Relaxed structures from a DFT study of a stack of MoSe2, MoSe2 and WSe2 (bottom to top) in AbA BcB CbC stacking; sites lettered from the bottom, anions in capitals, strained to a common lattice

They can include metastable forms, forms that only their symmetry keeps from distorting, and reference structures, such as a clean host or a free molecule. Many lattices were held, and may come from another functional.

A free-standing sheet (2 Mo, 6 Se and 1 W atoms), relaxed in r2SCAN+rVV10:
9
Lattice="2.8601 -1.6513 0 2.8601 1.6513 0 0 0 31" pbc="T T F"
Se 0 0 7.259
Mo 1.907 0 8.919
Se 0 0 10.581
Se 1.907 0 13.83
Mo 3.813 0 15.49
Se 1.907 0 17.152
Se 3.813 0 20.409
W 1.907 0 22.078
Se 3.813 0 23.745

A free-standing sheet (2 Mo, 6 Se and 1 W atoms), relaxed in rev-vdW-DF2:
9
Lattice="2.8541 -1.6478 0 2.8541 1.6478 0 0 0 31" pbc="T T F"
Se 0 0 7.294
Mo 1.903 0 8.971
Se 0 0 10.651
Se 1.903 0 13.806
Mo 3.805 0 15.484
Se 1.903 0 17.165
Se 3.805 0 20.335
W 1.903 0 22.025
Se 3.805 0 23.712

A free-standing sheet (2 Mo, 6 Se and 1 W atoms), relaxed in optB86b-vdW:
9
Lattice="2.8518 -1.6465 0 2.8518 1.6465 0 0 0 31" pbc="T T F"
Se 0 0 7.28
Mo 1.901 0 8.958
Se 0 0 10.639
Se 1.901 0 13.806
Mo 3.802 0 15.485
Se 1.901 0 17.166
Se 3.802 0 20.346
W 1.901 0 22.037
Se 3.802 0 23.725

A free-standing sheet (2 Mo, 6 Se and 1 W atoms), relaxed in LDA:
9
Lattice="2.812 -1.6235 0 2.812 1.6235 0 0 0 31" pbc="T T F"
Se 0 0 7.454
Mo 1.875 0 9.114
Se 0 0 10.778
Se 1.875 0 13.82
Mo 3.749 0 15.482
Se 1.875 0 17.147
Se 3.749 0 20.203
W 1.875 0 21.879
Se 3.749 0 23.551
